Relaxed point defects in BeCdGe2As4 (I-4)

Each is one defect in a periodic cell, named by the atoms that it adds and removes. Nearby atoms may have rearranged, and its site needn't be the most stable one. Unless it was free, the lattice is the bulk crystal's, which may come from another functional.

One As vacancy (As23Be6Cd6Ge12, charge -3), loosely relaxed in r2SCAN:
47
Lattice="2.8302 -8.4907 -5.6013 2.8302 8.4907 -5.6013 8.4907 -2.8302 5.6013" pbc="T T T"
Cd 5.752 -2.891 -8.391
As 7.41 -4.318 -6.924
As 4.111 -1.422 -6.947
As 9.794 -1.413 -6.886
As 7.244 1.431 -6.912
As 4.041 4.212 -6.935
Ge 5.78 -5.659 -5.677
Be 2.918 -8.428 -5.589
Be 2.874 -2.848 -5.64
Ge 5.667 -0.025 -5.617
Be 8.524 -2.789 -5.534
Ge 11.25 0.07 -5.533
Be 8.495 2.838 -5.543
As 4.228 1.598 -4.464
As 7.204 -7.249 -4.411
As 4.35 -4.113 -4.368
As 10.015 -4.127 -4.425
As 7.026 4.149 -4.374
As 12.736 -1.504 -4.331
As 4.278 7.241 -4.317
As 7.187 -1.365 -4.146
As 9.724 1.473 -4.114
Cd 8.578 -5.63 -2.88
Cd 2.896 0.01 -2.912
Ge 5.858 2.607 -2.902
Ge 5.741 -8.461 -2.821
Cd 2.866 -5.622 -2.82
Ge 5.736 -2.819 -2.81
Ge 11.275 -2.774 -2.825
Cd 8.493 5.542 -2.727
Cd 7.295 0.538 -1.8
As 9.823 -1.283 -1.457
As 10.051 -7.087 -1.291
As 6.97 -4.307 -1.308
As 4.4 -1.417 -1.335
As 1.356 1.408 -1.324
As 10.17 4.283 -1.217
Ge 8.509 2.681 -0.24
Ge 2.786 -2.827 -0.099
Ge 8.529 -2.846 -0.055
Be 11.197 -0.061 -0.078
Be 5.718 -0.215 0.003
As 9.923 -4.429 1.239
As 9.956 1.261 1.284
As 7.094 -1.403 1.354
Ge 8.455 -5.643 2.78
Ge 8.523 -0.014 2.786

One As vacancy (As23Be6Cd6Ge12, charge +1), relaxed in r2SCAN:
47
Lattice="2.8302 -8.4907 -5.6013 2.8302 8.4907 -5.6013 8.4907 -2.8302 5.6013" pbc="T T T"
Ge 8.484 -0.012 -8.376
Cd 5.742 -2.882 -8.323
As 7.37 -4.354 -6.856
As 4.103 -1.403 -6.898
As 9.78 -1.432 -6.894
As 7.219 1.437 -6.897
As 4.064 4.224 -6.926
Be 2.841 -8.457 -5.584
Ge 5.693 -5.697 -5.638
Be 2.866 -2.83 -5.608
Ge 5.68 0.007 -5.612
Ge 11.271 0.019 -5.584
Ge 5.576 5.632 -5.62
Be 8.535 -2.795 -5.528
As 9.965 -4.198 -4.434
As 4.314 -4.102 -4.352
As 7.091 4.128 -4.361
As 7.082 -7.235 -4.292
As 12.729 -1.515 -4.338
As 4.278 1.576 -4.344
As 4.227 7.202 -4.297
As 7.147 -1.392 -4.154
As 9.842 1.556 -4.245
Ge 11.312 -2.836 -2.889
Cd 2.844 0.033 -2.857
Ge 5.824 2.723 -2.854
Cd 8.559 -5.656 -2.839
Cd 2.858 -5.634 -2.83
Ge 5.708 -2.83 -2.804
Cd 8.074 0.604 -2.41
As 9.926 -1.33 -1.413
As 10.038 -7.062 -1.26
As 6.964 -4.28 -1.326
As 4.313 -1.485 -1.331
As 1.294 1.389 -1.308
As 10.097 4.259 -1.299
Ge 8.562 2.679 -0.205
Ge 8.509 -2.838 -0.088
Be 11.263 -0.019 -0.059
Be 5.681 -5.643 -0.005
Be 5.374 -0.376 0.268
As 9.938 -4.37 1.236
As 7.134 -1.281 1.245
As 9.952 1.253 1.315
Ge 8.505 -5.613 2.747
Cd 5.686 -2.829 2.779
Ge 8.494 0.019 2.817

One As vacancy (As23Be6Cd6Ge12, charge -1), loosely relaxed in r2SCAN:
47
Lattice="2.8302 -8.4907 -5.6013 2.8302 8.4907 -5.6013 8.4907 -2.8302 5.6013" pbc="T T T"
Ge 8.493 -0.003 -8.366
Cd 5.754 -2.916 -8.319
As 7.421 -4.392 -6.904
As 4.087 -1.408 -6.948
As 9.782 -1.422 -6.881
As 7.216 1.429 -6.88
As 4.063 4.235 -6.922
Ge 5.733 -5.671 -5.661
Be 2.868 -8.452 -5.583
Be 2.865 -2.826 -5.621
Ge 5.621 -0.013 -5.621
Ge 11.283 0.031 -5.567
Ge 5.597 5.608 -5.575
Be 8.514 -2.824 -5.547
As 4.322 -4.109 -4.357
As 9.997 -4.133 -4.436
As 4.227 1.587 -4.423
As 7.099 -7.232 -4.292
As 12.738 -1.508 -4.317
As 7.056 4.087 -4.309
As 4.236 7.212 -4.281
As 7.129 -1.419 -4.223
As 9.846 1.571 -4.22
Cd 8.589 -5.617 -2.872
Cd 2.865 0.04 -2.868
Cd 2.863 -5.622 -2.812
Ge 5.714 -2.827 -2.81
Ge 11.263 -2.782 -2.849
Ge 5.873 2.496 -2.835
Cd 7.996 0.576 -2.475
As 9.869 -1.276 -1.412
As 10.041 -7.065 -1.278
As 6.969 -4.283 -1.323
As 4.318 -1.489 -1.316
As 1.312 1.411 -1.302
As 10.109 4.303 -1.264
Ge 8.49 2.671 -0.242
Ge 8.522 -2.837 -0.076
Be 5.679 -5.628 0.019
Be 11.236 -0.003 -0.034
Be 5.387 -0.39 0.276
As 9.935 -4.38 1.244
As 7.145 -1.286 1.262
As 9.962 1.306 1.305
Ge 8.498 -5.59 2.796
Cd 5.685 -2.847 2.787
Ge 8.537 0.04 2.801

One As vacancy (As23Be6Cd6Ge12, charge -2, atomic moments summing to 0.5 μB), loosely relaxed in r2SCAN:
47
Lattice="2.8302 -8.4907 -5.6013 2.8302 8.4907 -5.6013 8.4907 -2.8302 5.6013" pbc="T T T"
Cd 5.743 -2.87 -8.357
As 7.395 -4.323 -6.908
As 4.093 -1.395 -6.94
As 9.797 -1.418 -6.895
As 7.245 1.425 -6.91
As 4.064 4.22 -6.934
Ge 5.757 -5.658 -5.665
Be 2.904 -8.444 -5.603
Be 2.871 -2.835 -5.636
Ge 5.657 -0.013 -5.612
Ge 11.271 0.052 -5.556
Ge 5.623 5.623 -5.632
Be 8.522 -2.782 -5.538
Be 8.519 2.804 -5.548
As 7.181 -7.243 -4.394
As 4.335 -4.109 -4.365
As 10.001 -4.116 -4.426
As 4.203 1.581 -4.446
As 12.747 -1.509 -4.339
As 7.049 4.084 -4.337
As 4.275 7.227 -4.311
As 7.17 -1.367 -4.15
As 9.761 1.448 -4.127
Cd 8.581 -5.627 -2.881
Cd 2.88 -0.011 -2.887
Ge 5.799 2.577 -2.862
Ge 5.727 -8.474 -2.817
Cd 2.871 -5.631 -2.822
Ge 5.739 -2.842 -2.814
Ge 11.271 -2.759 -2.842
Cd 8.5 5.587 -2.786
Cd 7.463 0.559 -1.913
As 9.826 -1.271 -1.435
As 10.053 -7.073 -1.294
As 6.973 -4.314 -1.3
As 4.377 -1.473 -1.33
As 1.348 1.412 -1.325
As 10.145 4.292 -1.256
Ge 8.514 2.702 -0.214
Ge 8.533 -2.851 -0.061
Be 11.215 -0.012 -0.067
Be 5.648 -0.211 -0.002
As 9.92 -4.426 1.243
As 7.116 -1.346 1.294
As 9.966 1.293 1.304
Ge 8.46 -5.646 2.776
Ge 8.529 0.009 2.786

One Be vacancy (As24Be5Cd6Ge12, charge -2), loosely relaxed in r2SCAN:
47
Lattice="2.8302 -8.4907 -5.6013 2.8302 8.4907 -5.6013 8.4907 -2.8302 5.6013" pbc="T T T"
Cd 5.716 -2.758 -8.506
Cd 5.622 2.727 -8.514
Ge 8.499 -0.069 -8.423
As 7.231 -4.194 -6.929
As 4.106 -1.422 -6.926
As 9.804 -1.42 -6.884
As 7.218 1.393 -6.928
As 4.139 4.178 -6.929
Ge 5.655 -5.646 -5.678
Be 2.835 -2.808 -5.59
Be 8.522 -2.826 -5.598
Ge 5.643 -0.001 -5.621
Ge 11.345 -0.001 -5.572
Be 2.827 2.84 -5.589
Be 8.486 2.793 -5.604
Ge 5.667 5.611 -5.576
As 12.735 -1.669 -4.456
As 4.273 7.273 -4.468
As 7.056 -7.197 -4.323
As 4.255 -4.114 -4.326
As 9.9 -4.12 -4.307
As 7.068 -1.559 -4.329
As 4.222 1.534 -4.293
As 9.905 1.545 -4.319
As 7.12 4.067 -4.297
Cd 8.476 -5.664 -2.804
Ge 5.648 -2.824 -2.794
Ge 11.318 -2.783 -2.813
Cd 8.479 -0.001 -2.801
Ge 5.661 2.822 -2.794
Ge 11.285 2.816 -2.76
Cd 2.742 0.048 -2.713
Cd 8.57 5.578 -2.714
As 10.045 -7.042 -1.292
As 6.92 -4.251 -1.284
As 4.369 -1.422 -1.281
As 10.023 -1.413 -1.269
As 6.904 1.388 -1.276
As 1.168 1.414 -1.166
As 10.17 4.259 -1.151
Ge 8.486 2.852 -0.058
Ge 8.466 -2.827 0.024
Be 5.641 -0.017 0.039
As 9.889 -4.384 1.316
As 7.071 -1.273 1.334
As 9.885 1.305 1.262
Ge 8.538 0.021 2.832

One Be vacancy (As24Be5Cd6Ge12, charge -1, atomic moments summing to 0.6 μB), loosely relaxed in r2SCAN:
47
Lattice="2.8302 -8.4907 -5.6013 2.8302 8.4907 -5.6013 8.4907 -2.8302 5.6013" pbc="T T T"
Cd 5.711 -2.758 -8.494
Ge 8.491 -0.062 -8.451
Cd 5.633 2.739 -8.496
As 7.236 -4.197 -6.928
As 4.095 -1.426 -6.922
As 9.793 -1.423 -6.89
As 7.226 1.394 -6.916
As 4.123 4.187 -6.921
Ge 5.66 -5.646 -5.684
Be 2.835 -2.811 -5.59
Be 8.516 -2.825 -5.606
Ge 5.641 -0.005 -5.63
Be 2.832 2.832 -5.592
Be 8.487 2.801 -5.61
Ge 5.68 5.609 -5.6
As 4.262 7.252 -4.473
As 12.741 -1.64 -4.446
As 7.066 -7.192 -4.32
As 4.256 -4.119 -4.325
As 9.898 -4.122 -4.31
As 7.069 -1.554 -4.33
As 4.221 1.526 -4.289
As 9.89 1.54 -4.316
As 7.127 4.076 -4.286
Cd 8.482 -5.662 -2.798
Ge 5.654 -2.827 -2.809
Ge 11.321 -2.783 -2.829
Cd 8.473 -0.004 -2.793
Ge 5.661 2.821 -2.805
Ge 11.281 2.825 -2.784
Cd 2.73 0.06 -2.698
Cd 8.584 5.575 -2.699
As 10.054 -7.056 -1.283
As 6.921 -4.249 -1.279
As 4.374 -1.421 -1.287
As 10.027 -1.411 -1.268
As 6.9 1.389 -1.272
As 1.141 1.413 -1.126
As 10.192 4.252 -1.118
Ge 8.483 2.847 -0.061
Ge 8.503 -8.488 0.013
Ge 8.472 -2.826 0.017
Be 5.639 -0.018 0.031
As 9.894 -4.375 1.316
As 7.062 -1.283 1.333
As 9.892 1.304 1.264
Ge 8.538 0.01 2.81

One Cd vacancy (As24Be6Cd5Ge12, charge -2), relaxed in r2SCAN:
47
Lattice="2.8302 -8.4907 -5.6013 2.8302 8.4907 -5.6013 8.4907 -2.8302 5.6013" pbc="T T T"
Be 5.634 0.089 -11.104
Cd 5.669 -2.81 -8.403
As 7.012 1.563 -7.107
As 4.291 4.102 -7.126
As 7.215 -4.241 -6.878
As 9.758 -1.391 -6.88
As 4.109 -1.45 -6.836
Ge 5.709 0.034 -5.666
Be 8.412 2.784 -5.668
Be 2.922 2.862 -5.679
Ge 5.594 5.629 -5.672
Ge 5.609 -5.615 -5.55
Be 8.503 -2.824 -5.59
Ge 11.373 -0.04 -5.554
Be 2.864 -2.914 -5.51
As 9.89 1.549 -4.36
As 7.07 -7.206 -4.331
As 9.962 -4.078 -4.308
As 7.033 -1.587 -4.329
As 4.253 1.543 -4.331
As 7.058 4.113 -4.345
As 4.259 7.23 -4.324
As 4.075 -4.339 -4.098
As 12.905 -1.334 -4.095
Ge 5.627 -8.428 -2.77
Cd 8.501 -5.645 -2.819
Ge 5.581 -2.883 -2.829
Ge 11.421 -2.801 -2.796
Cd 2.831 -0.014 -2.816
Cd 8.501 -0.039 -2.838
Ge 5.656 2.834 -2.8
Ge 11.33 2.785 -2.779
Cd 8.468 5.652 -2.798
As 10.055 -7.064 -1.295
As 6.912 -4.25 -1.306
As 4.384 -1.425 -1.288
As 10.072 -1.426 -1.302
As 1.288 1.406 -1.287
As 6.953 1.402 -1.307
As 10.068 4.274 -1.265
Ge 8.49 -2.841 -0.02
Be 5.665 -0.001 0.005
Ge 8.504 2.842 -0.013
As 9.948 1.277 1.247
As 9.887 -4.408 1.281
As 7.089 -1.282 1.288
Ge 8.521 0.007 2.8

One Ge vacancy (As24Be6Cd6Ge11, charge -4), relaxed in r2SCAN:
47
Lattice="2.8302 -8.4907 -5.6013 2.8302 8.4907 -5.6013 8.4907 -2.8302 5.6013" pbc="T T T"
Be 5.676 0 -11.131
Cd 5.511 -2.703 -8.259
Cd 5.789 2.705 -8.237
As 7.195 -4.19 -6.897
As 9.762 -1.434 -6.888
As 4.128 4.25 -6.875
As 4.126 -1.251 -6.665
As 7.215 1.245 -6.681
Be 2.876 -2.842 -5.656
Ge 5.668 -5.64 -5.61
Ge 11.325 -0.053 -5.573
Be 8.474 2.798 -5.631
Be 8.418 -2.792 -5.513
Be 2.829 2.839 -5.52
As 4.374 1.54 -4.553
As 6.865 -1.515 -4.523
As 7.12 -7.234 -4.384
As 4.213 -4.16 -4.276
As 9.863 -4.082 -4.345
As 9.904 1.523 -4.294
As 7.068 4.105 -4.31
As 12.732 -1.584 -4.221
As 4.27 7.232 -4.228
Cd 8.357 -0.143 -2.964
Cd 2.96 0.114 -2.96
Ge 5.78 -2.848 -2.88
Ge 5.49 2.836 -2.893
Cd 8.49 -5.672 -2.816
Ge 5.684 -8.361 -2.725
Ge 11.314 -2.951 -2.708
As 4.42 -1.43 -1.374
As 6.911 1.442 -1.416
As 10.04 -7.105 -1.28
As 6.935 -4.28 -1.257
As 10.032 -1.354 -1.339
As 1.304 1.367 -1.302
As 10.06 4.239 -1.264
Ge 8.527 -2.824 -0.056
Be 5.689 0.011 -0.088
Ge 2.849 -2.782 0.009
Ge 8.418 2.828 -0.016
As 7.088 -1.279 1.25
As 9.932 -4.383 1.274
As 9.9 1.332 1.294
Ge 8.515 -5.661 2.808
Cd 5.673 -2.833 2.796
Ge 8.507 -0.009 2.8

One Ge vacancy (As24Be6Cd6Ge11, charge -3, atomic moments summing to 0.6 μB), loosely relaxed in r2SCAN:
47
Lattice="2.8302 -8.4907 -5.6013 2.8302 8.4907 -5.6013 8.4907 -2.8302 5.6013" pbc="T T T"
Be 5.679 0 -11.138
Cd 5.522 -2.685 -8.248
Cd 5.79 2.704 -8.233
As 7.188 -4.204 -6.911
As 9.763 -1.421 -6.899
As 4.126 4.25 -6.881
As 7.206 1.226 -6.662
As 4.104 -1.239 -6.646
Ge 5.668 -5.645 -5.61
Be 8.45 -2.803 -5.571
Ge 11.327 -0.049 -5.577
Be 2.82 2.846 -5.566
As 6.941 -1.512 -4.482
As 4.34 1.51 -4.535
As 7.116 -7.23 -4.379
As 4.209 -4.163 -4.28
As 9.852 -4.096 -4.348
As 9.908 1.533 -4.305
As 7.068 4.106 -4.314
As 12.742 -1.577 -4.228
As 4.263 7.235 -4.229
Ge 5.749 -2.835 -2.882
Cd 8.394 -0.102 -2.927
Cd 2.935 0.099 -2.925
Ge 5.513 2.822 -2.9
Cd 8.487 -5.678 -2.811
Ge 5.673 -8.356 -2.74
Ge 11.324 -2.957 -2.747
As 4.408 -1.429 -1.355
As 6.917 1.444 -1.393
As 10.039 -7.108 -1.282
As 6.935 -4.27 -1.272
As 10.05 -1.388 -1.333
As 1.293 1.38 -1.299
As 10.061 4.24 -1.261
Be 5.635 -5.684 -0.051
Be 11.347 -5.674 -0.058
Be 5.685 0.009 -0.078
Ge 2.836 -2.79 0.016
Ge 8.516 -2.829 -0.047
Ge 8.434 2.829 -0.016
As 9.927 -4.383 1.279
As 7.085 -1.277 1.252
As 9.918 1.34 1.309
Ge 8.508 -5.657 2.801
Cd 5.675 -2.837 2.792
Ge 8.507 -0.005 2.793

One interstitial As atom (As25Be6Cd6Ge12, charge +3), loosely relaxed in r2SCAN:
49
Lattice="2.8302 -8.4907 -5.6013 2.8302 8.4907 -5.6013 8.4907 -2.8302 5.6013" pbc="T T T"
Cd 5.648 2.822 -8.391
Cd 5.673 -2.843 -8.336
Ge 8.458 -0.025 -8.345
As 4.116 -1.406 -6.876
As 9.79 -1.413 -6.887
As 7.208 1.446 -6.885
As 4.1 4.217 -6.873
As 7.283 -4.178 -6.835
Be 2.87 -8.482 -5.563
Be 8.57 -2.803 -5.565
Ge 5.688 -0.018 -5.612
Ge 5.616 -5.402 -5.457
Be 2.829 2.825 -5.545
Ge 5.56 5.665 -5.535
As 6.978 -7.138 -4.257
As 9.958 -4.074 -4.294
As 7.126 -1.526 -4.345
As 12.75 -1.523 -4.335
As 4.361 1.587 -4.258
As 9.871 1.551 -4.338
As 7.113 4.169 -4.349
As 4.21 7.224 -4.261
As 4.119 -3.96 -4.237
Cd 2.596 -0.136 -3.248
Ge 5.692 -2.756 -2.875
Cd 8.604 -5.644 -2.783
Ge 11.373 -2.806 -2.786
Cd 8.552 -0.042 -2.806
Cd 8.505 5.661 -2.77
Ge 11.243 2.767 -2.748
Ge 5.79 2.918 -2.743
As 6.881 -4.24 -1.372
As 10.101 -7.152 -1.301
As 10.084 -1.416 -1.265
As 4.035 0.951 -1.338
As 7.092 1.457 -1.272
As 10.09 4.286 -1.275
As 1.353 1.505 -1.157
As 4.537 -1.47 -1.098
Be 11.301 -5.644 -0.06
Ge 8.432 -2.825 -0.1
Ge 8.485 -8.487 -0.004
Be 5.655 -5.637 -0.015
Be 5.893 0.064 0.125
Ge 8.578 2.901 0.054
As 9.688 -4.556 1.13
As 7.148 -1.316 1.338
As 9.969 1.305 1.297
Ge 8.585 -0.009 2.766

One interstitial As atom (As25Be6Cd6Ge12, charge +2, atomic moments summing to 0.6 μB), loosely relaxed in r2SCAN:
49
Lattice="2.8302 -8.4907 -5.6013 2.8302 8.4907 -5.6013 8.4907 -2.8302 5.6013" pbc="T T T"
Cd 5.692 -2.84 -8.358
Cd 5.653 2.836 -8.396
Ge 8.439 -0.046 -8.348
As 7.277 -4.208 -6.854
As 4.117 -1.409 -6.901
As 9.789 -1.411 -6.883
As 7.201 1.436 -6.89
As 4.053 4.191 -6.893
Be 2.852 -8.418 -5.563
Ge 5.589 -5.457 -5.574
Be 8.549 -2.805 -5.583
Ge 5.669 -0.012 -5.621
Be 2.818 2.807 -5.551
Be 8.465 2.85 -5.604
Ge 5.536 5.591 -5.539
As 6.933 -7.156 -4.298
As 9.978 -4.06 -4.33
As 4.127 -4.001 -4.3
As 7.107 -1.533 -4.348
As 12.724 -1.511 -4.323
As 4.335 1.552 -4.293
As 9.882 1.583 -4.331
As 7.042 4.091 -4.301
As 4.205 7.232 -4.308
Cd 2.446 0.203 -3.132
Cd 8.593 -5.626 -2.857
Ge 5.667 -2.798 -2.893
Ge 11.349 -2.795 -2.779
Cd 8.553 -0.04 -2.829
Ge 11.287 2.813 -2.773
Cd 8.459 5.642 -2.802
Ge 5.724 2.826 -2.724
As 6.887 -4.299 -1.397
As 10.037 -7.065 -1.305
As 10.047 -1.427 -1.262
As 7.223 1.561 -1.287
As 10.147 4.365 -1.313
As 1.222 1.544 -1.223
As 4.188 0.531 -1.076
As 4.756 -1.779 -0.851
Be 11.298 -5.608 -0.05
Ge 8.427 -2.867 -0.094
Ge 8.478 -8.457 -0.007
Ge 8.674 2.98 0.024
Be 6.133 0.267 0.123
As 9.799 -4.458 1.206
As 7.108 -1.3 1.323
As 9.957 1.308 1.297
Ge 8.496 0.062 2.784

One interstitial Ge atom (As24Be6Cd6Ge13, charge +2), loosely relaxed in r2SCAN:
49
Lattice="2.8302 -8.4907 -5.6013 2.8302 8.4907 -5.6013 8.4907 -2.8302 5.6013" pbc="T T T"
Cd 5.681 -2.843 -8.433
Cd 5.659 2.787 -8.398
Ge 8.51 -0.051 -8.325
As 7.224 -4.255 -6.912
As 4.146 -1.453 -6.911
As 9.791 -1.47 -6.851
As 7.236 1.415 -6.885
As 4.134 4.246 -6.903
Be 2.857 -2.841 -5.653
Ge 5.672 -5.616 -5.617
Be 8.477 -2.886 -5.595
Ge 5.685 -0.026 -5.63
Ge 11.31 -0.021 -5.586
Be 2.898 2.787 -5.646
Be 2.886 -8.474 -5.546
Be 8.456 2.8 -5.536
As 9.954 -4.171 -4.353
As 4.279 1.526 -4.356
As 7.044 -7.251 -4.346
As 4.218 -4.135 -4.328
As 7.07 -1.604 -4.344
As 12.728 -1.585 -4.324
As 9.932 1.561 -4.315
As 7.056 4.109 -4.313
As 4.29 7.219 -4.301
Cd 8.547 -0.085 -2.894
Cd 2.807 0.018 -2.878
Ge 11.348 -2.875 -2.784
Ge 5.59 -2.785 -2.829
Ge 5.642 2.832 -2.826
Cd 8.202 -5.499 -2.545
As 7.029 1.421 -1.405
As 10.195 4.357 -1.386
As 10.039 -7.1 -1.334
As 4.329 -1.379 -1.334
As 10.078 -1.427 -1.326
As 1.34 1.365 -1.239
As 6.759 -4.095 -1.149
Ge 8.682 2.888 -0.169
Be 5.683 -0.081 -0.08
Ge 2.833 -2.823 -0.012
Ge 8.553 -2.836 -0.03
As 9.946 -4.414 1.219
As 9.989 1.233 1.226
As 7.133 -1.332 1.276
Ge 6.85 1.578 1.419
Ge 8.56 -5.661 2.769
Cd 5.646 -2.837 2.779
Ge 8.597 -0.073 2.816

One interstitial Ge atom (As24Be6Cd6Ge13, charge +1, atomic moments summing to 0.6 μB), loosely relaxed in r2SCAN:
49
Lattice="2.8302 -8.4907 -5.6013 2.8302 8.4907 -5.6013 8.4907 -2.8302 5.6013" pbc="T T T"
Cd 5.681 -2.853 -8.431
Cd 5.668 2.788 -8.391
Ge 8.528 -0.041 -8.339
As 7.213 -4.248 -6.891
As 9.784 -1.467 -6.85
As 4.13 -1.442 -6.935
As 7.247 1.405 -6.887
As 4.132 4.239 -6.897
Be 2.907 2.779 -5.65
Be 2.883 -8.484 -5.556
Ge 5.649 -5.592 -5.564
Be 8.469 -2.859 -5.607
Ge 5.675 -0.024 -5.625
Ge 11.324 -0.018 -5.598
Be 8.462 2.8 -5.549
As 7.064 -7.245 -4.353
As 9.92 -4.114 -4.356
As 7.065 -1.612 -4.353
As 4.259 1.537 -4.356
As 4.162 -4.09 -4.326
As 12.743 -1.579 -4.326
As 9.935 1.557 -4.319
As 7.057 4.102 -4.313
As 4.286 7.217 -4.295
Cd 8.547 -0.096 -2.9
Cd 2.803 0.021 -2.861
Ge 5.585 -2.79 -2.828
Ge 11.331 -2.845 -2.797
Ge 5.62 2.842 -2.821
Cd 8.479 5.652 -2.817
Cd 8.243 -5.472 -2.602
As 10.053 -7.1 -1.355
As 7.014 1.413 -1.423
As 10.175 4.332 -1.372
As 4.342 -1.374 -1.322
As 10.075 -1.421 -1.307
As 6.777 -4.113 -1.165
As 1.338 1.379 -1.218
Be 11.345 -5.665 -0.074
Be 5.702 -0.071 -0.081
Ge 8.648 2.865 -0.107
Ge 8.565 -2.855 0.004
Ge 2.833 -2.823 -0.01
As 9.98 -4.446 1.229
As 10.026 1.202 1.226
As 7.121 -1.327 1.263
Ge 6.866 1.513 1.402
Ge 8.563 -5.667 2.774
Ge 8.617 -0.091 2.804

As in place of one Be atom (As25Be5Cd6Ge12, charge +3), relaxed in r2SCAN:
48
Lattice="2.8302 -8.4907 -5.6013 2.8302 8.4907 -5.6013 8.4907 -2.8302 5.6013" pbc="T T T"
Cd 5.555 -2.896 -8.338
As 7.244 -4.215 -6.9
As 4.098 -1.42 -6.854
As 9.741 -1.422 -6.896
As 4.081 4.237 -6.881
As 7.208 1.432 -6.83
Ge 5.713 -5.602 -5.555
Be 2.836 -2.851 -5.596
Be 8.47 -2.799 -5.577
Ge 5.648 -0.005 -5.575
As 7.085 -7.216 -4.329
As 4.255 -4.091 -4.319
As 9.891 -4.088 -4.325
As 7.061 -1.551 -4.307
As 9.895 1.536 -4.312
As 4.249 1.586 -4.316
As 7.074 4.076 -4.317
As 12.664 -1.422 -4.18
As 4.314 7.097 -4.18
Cd 2.913 -0.129 -2.907
Cd 8.5 -5.666 -2.81
Ge 5.683 -2.844 -2.79
Cd 8.485 -0.02 -2.805
Ge 5.659 2.826 -2.777
Ge 5.682 -8.396 -2.745
Cd 2.93 -5.59 -2.727
Ge 11.286 -2.89 -2.749
As 1.44 1.47 -1.456
As 9.904 4.176 -1.438
As 10.061 -7.076 -1.299
As 6.945 -4.274 -1.301
As 4.413 -1.422 -1.292
As 10.05 -1.403 -1.296
As 6.928 1.393 -1.303
Ge 8.446 -8.444 -0.074
Ge 2.882 -2.876 -0.063
Ge 8.489 -2.846 -0.051
Be 5.689 -5.648 0.021
As 0.008 0.004 -0.012
Be 5.659 -0.005 0
Be 11.309 -0.012 0.008
Ge 8.416 2.786 0.053
As 9.897 -4.401 1.227
As 7.089 -1.292 1.225
As 9.896 1.262 1.266
Ge 8.544 -5.693 2.748
Cd 5.59 -2.732 2.705
Ge 8.432 0.011 2.753

As in place of one Be atom (As25Be5Cd6Ge12, charge +1), relaxed in r2SCAN:
48
Lattice="2.8302 -8.4907 -5.6013 2.8302 8.4907 -5.6013 8.4907 -2.8302 5.6013" pbc="T T T"
As 5.743 0.03 -11.035
Cd 5.599 -2.867 -8.378
Ge 8.505 -0.034 -8.399
As 7.245 -4.212 -6.908
As 4.101 -1.38 -6.916
As 9.768 -1.379 -6.858
As 7.211 1.413 -6.945
As 4.116 4.204 -6.872
Ge 5.708 -5.618 -5.597
Be 2.852 -2.818 -5.621
Be 8.497 -2.8 -5.597
Ge 5.672 0.018 -5.631
Ge 11.171 0.159 -5.584
Be 2.828 2.817 -5.574
As 7.058 -7.245 -4.333
As 4.256 -4.095 -4.34
As 9.886 -4.091 -4.317
As 7.075 -1.545 -4.341
As 12.47 -1.343 -4.265
As 4.264 1.548 -4.318
As 9.792 1.652 -4.267
As 7.193 3.994 -4.296
As 4.48 6.9 -4.258
Cd 2.904 -0.12 -2.874
Cd 2.832 -5.655 -2.841
Cd 8.494 -5.691 -2.837
Ge 5.692 -2.837 -2.82
Ge 11.242 -2.8 -2.757
Cd 8.462 -0.011 -2.789
Ge 5.676 2.818 -2.791
As 1.409 1.489 -1.462
As 10.001 4.239 -1.359
As 10.029 -7.053 -1.263
As 6.953 -4.266 -1.323
As 4.422 -1.459 -1.295
As 6.92 1.406 -1.273
As 10.003 -1.397 -1.248
Be 5.678 -5.672 -0.057
Ge 2.991 -3.001 -0.025
Ge 8.46 -2.835 -0.005
Be 5.648 -0.007 0.002
Ge 8.458 2.829 0.033
As 9.89 -4.407 1.245
As 7.049 -1.278 1.268
As 9.877 1.269 1.279
Ge 8.537 -5.676 2.804
Cd 5.603 -2.757 2.778
Ge 8.415 0.03 2.786

As in place of one Cd atom (As25Be6Cd5Ge12, charge +3), relaxed in r2SCAN:
48
Lattice="2.8302 -8.4907 -5.6013 2.8302 8.4907 -5.6013 8.4907 -2.8302 5.6013" pbc="T T T"
Cd 5.667 -2.839 -8.407
As 7.151 1.444 -6.977
As 4.142 4.2 -6.98
As 7.202 -4.232 -6.874
As 4.095 -1.485 -6.865
As 9.735 -1.388 -6.873
Ge 5.679 -5.723 -5.622
Be 8.478 -2.829 -5.591
Ge 5.551 -0.009 -5.591
Be 2.839 2.762 -5.613
As 9.997 -4.049 -4.375
As 7.002 -1.585 -4.368
As 9.844 1.534 -4.366
As 7.136 -7.183 -4.328
As 4.234 -4.144 -4.251
As 12.751 -1.537 -4.257
As 4.219 1.551 -4.292
As 7.069 4.102 -4.283
As 4.26 7.169 -4.34
Ge 5.698 -8.486 -2.889
As 2.826 -5.671 -2.831
Cd 8.543 -5.588 -2.837
Cd 2.811 -0.028 -2.797
Cd 8.448 -0.045 -2.838
Ge 5.643 2.817 -2.771
Cd 8.507 5.663 -2.778
Ge 11.301 -2.859 -2.698
Ge 5.657 -2.802 -2.709
As 10.076 -7.051 -1.336
As 6.967 -4.24 -1.295
As 4.398 -1.36 -1.264
As 10.013 -1.402 -1.291
As 1.279 1.406 -1.295
As 6.949 1.399 -1.302
As 10.084 4.214 -1.263
Ge 8.482 -8.411 -0.057
Be 11.251 -5.69 0.037
Be 5.633 -5.582 -0.021
Ge 2.914 -2.828 -0.005
Ge 8.47 -2.808 0.014
Be 0.079 0.002 0.016
Be 5.71 0.012 0.023
Ge 8.511 2.798 -0.024
As 9.891 -4.372 1.265
As 7.082 -1.269 1.312
As 9.948 1.279 1.253
Ge 8.454 -5.645 2.715
Ge 8.534 -0.001 2.787
